Relaxed surfaces of Ni2CoO4 (Fd-3m)

Miller indices refer to the conventional cell with roughly a = 8.1 Å. A slab's termination, or an adsorbate's site, needn't be the most stable one. Unless it was free, the lattice is the bulk crystal's, which may come from another functional.

A (311) slab with S added as an adsorbate (12 Co, 24 Ni, 48 O and 1 S atoms, net moment 7.6 μB), relaxed in RPBE with the first 47 atoms held:
85
Lattice="5.8439 0 0 0 19.3819 0 0 0 21.4955" pbc="T T F"
Ni 4.383 2.385 6.053
O 2.995 3.601 6.237
O 5.771 3.601 6.237
O 1.461 8.657 6.404
O 4.383 18.187 6.434
O 0.025 13.391 6.486
O 2.897 13.391 6.486
O 4.383 8.643 6.61
O 1.461 18.177 6.651
Ni 4.383 4.858 6.927
Co 1.461 6.905 6.897
Co 4.383 16.449 6.988
Ni -0.001 19.308 7.036
Ni 2.922 19.308 7.036
Ni 0.022 9.759 7.067
Ni 2.9 9.759 7.067
Ni 1.461 14.388 7.072
Co 1.461 3.124 7.171
Co 4.383 12.887 7.245
O 1.461 1.202 7.52
O 4.383 1.161 7.459
O 3.033 6.206 7.524
O 5.732 6.206 7.524
O 1.461 10.908 7.522
O 4.383 10.949 7.604
O 0.125 15.841 7.697
O 2.797 15.841 7.697
Ni 4.383 7.553 8.212
Ni 1.461 17.173 8.316
O 4.383 4.083 8.79
O 1.461 4.024 8.91
O 3.017 8.859 8.895
O 5.749 8.859 8.895
O 0.107 18.527 8.934
O 2.815 18.527 8.934
O 1.461 13.757 8.961
Co 1.461 11.873 9.127
O 4.383 13.714 9.084
Co 4.383 2.225 9.15
Ni 2.924 5.293 9.42
Ni 5.842 5.293 9.42
Ni 1.461 0.44 9.498
Ni 4.383 10.131 9.498
Ni 2.924 14.969 9.575
Ni 5.842 14.969 9.575
Co 4.383 18.038 9.845
Co 1.461 8.39 9.868
O 4.355 6.556 9.898
O 0.098 1.732 10.056
O 2.823 1.732 10.06
O 3.013 11.413 10.103
O 5.755 11.4 10.113
O 1.46 16.24 10.084
O 1.485 6.52 10.221
O 4.383 16.181 10.205
Ni 1.455 3.061 10.669
Ni 4.384 12.721 10.78
O 0.111 4.385 11.301
O 2.784 4.377 11.321
Co 3.74 7.645 11.266
O 4.343 9.376 11.425
O 1.49 9.319 11.529
O 3.032 14.07 11.465
O 5.732 14.067 11.469
O 1.456 19.064 11.474
O 4.382 19.099 11.538
Co 1.458 17.136 11.827
Ni 2.921 0.947 11.965
Ni 5.838 0.943 11.966
Ni 0.032 10.534 11.954
Ni 2.899 10.56 11.956
Co 4.385 3.857 12.114
Ni 1.451 5.626 12.057
Co 1.463 13.375 12.102
Ni 4.382 15.412 12.069
O 1.452 2.076 12.349
O 4.374 11.685 12.392
O 4.383 2.06 12.549
O 1.47 11.635 12.628
O 2.992 16.666 12.764
O 5.769 16.665 12.765
O 3.325 6.61 12.908
Ni 4.381 17.882 12.949
O 5.82 6.254 13.353
S 4.431 5.608 13.493

A (311) slab (12 Co, 24 Ni and 48 O atoms, net moment 10.6 μB), relaxed in RPBE with the first 47 atoms held:
84
Lattice="5.8439 0 0 0 19.3819 0 0 0 21.4955" pbc="T T F"
Ni 4.383 2.385 6.053
O 2.995 3.601 6.237
O 5.771 3.601 6.237
O 1.461 8.657 6.404
O 4.383 18.187 6.434
O 0.025 13.391 6.486
O 2.897 13.391 6.486
O 4.383 8.643 6.61
O 1.461 18.177 6.651
Ni 4.383 4.858 6.927
Co 1.461 6.905 6.897
Co 4.383 16.449 6.988
Ni -0.001 19.308 7.036
Ni 2.922 19.308 7.036
Ni 0.022 9.759 7.067
Ni 2.9 9.759 7.067
Ni 1.461 14.388 7.072
Co 1.461 3.124 7.171
Co 4.383 12.887 7.245
O 1.461 1.202 7.52
O 4.383 1.161 7.459
O 3.033 6.206 7.524
O 5.732 6.206 7.524
O 1.461 10.908 7.522
O 4.383 10.949 7.604
O 0.125 15.841 7.697
O 2.797 15.841 7.697
Ni 4.383 7.553 8.212
Ni 1.461 17.173 8.316
O 4.383 4.083 8.79
O 1.461 4.024 8.91
O 3.017 8.859 8.895
O 5.749 8.859 8.895
O 0.107 18.527 8.934
O 2.815 18.527 8.934
O 1.461 13.757 8.961
Co 1.461 11.873 9.127
O 4.383 13.714 9.084
Co 4.383 2.225 9.15
Ni 2.924 5.293 9.42
Ni 5.842 5.293 9.42
Ni 1.461 0.44 9.498
Ni 4.383 10.131 9.498
Ni 2.924 14.969 9.575
Ni 5.842 14.969 9.575
Co 4.383 18.038 9.845
Co 1.461 8.39 9.868
O 4.383 6.549 9.912
O 1.461 6.506 10.035
O 0.106 1.737 10.062
O 2.814 1.738 10.062
O 3.017 11.404 10.101
O 5.749 11.404 10.1
O 1.461 16.238 10.085
O 4.383 16.18 10.206
Ni 1.461 3.089 10.68
Ni 4.383 12.71 10.783
O 0.127 4.421 11.297
O 2.795 4.422 11.299
O 4.382 9.315 11.392
O 1.461 9.354 11.474
O 3.033 14.056 11.471
O 5.732 14.056 11.471
O 1.461 19.061 11.476
O 4.383 19.104 11.537
Co 4.381 7.375 11.75
Co 1.461 17.138 11.825
Ni 1.46 5.875 11.923
Ni 0.022 10.503 11.929
Ni 2.901 10.504 11.929
Ni 2.922 0.955 11.96
Ni 5.843 0.955 11.959
Co 4.383 3.819 12.014
Co 1.461 13.357 12.096
Ni 4.383 15.404 12.069
O 1.461 2.087 12.345
O 4.384 11.62 12.385
O 0.022 6.869 12.51
O 2.895 6.874 12.509
O 4.382 2.077 12.559
O 1.461 11.605 12.592
O 2.994 16.661 12.759
O 5.771 16.662 12.759
Ni 4.382 17.878 12.941
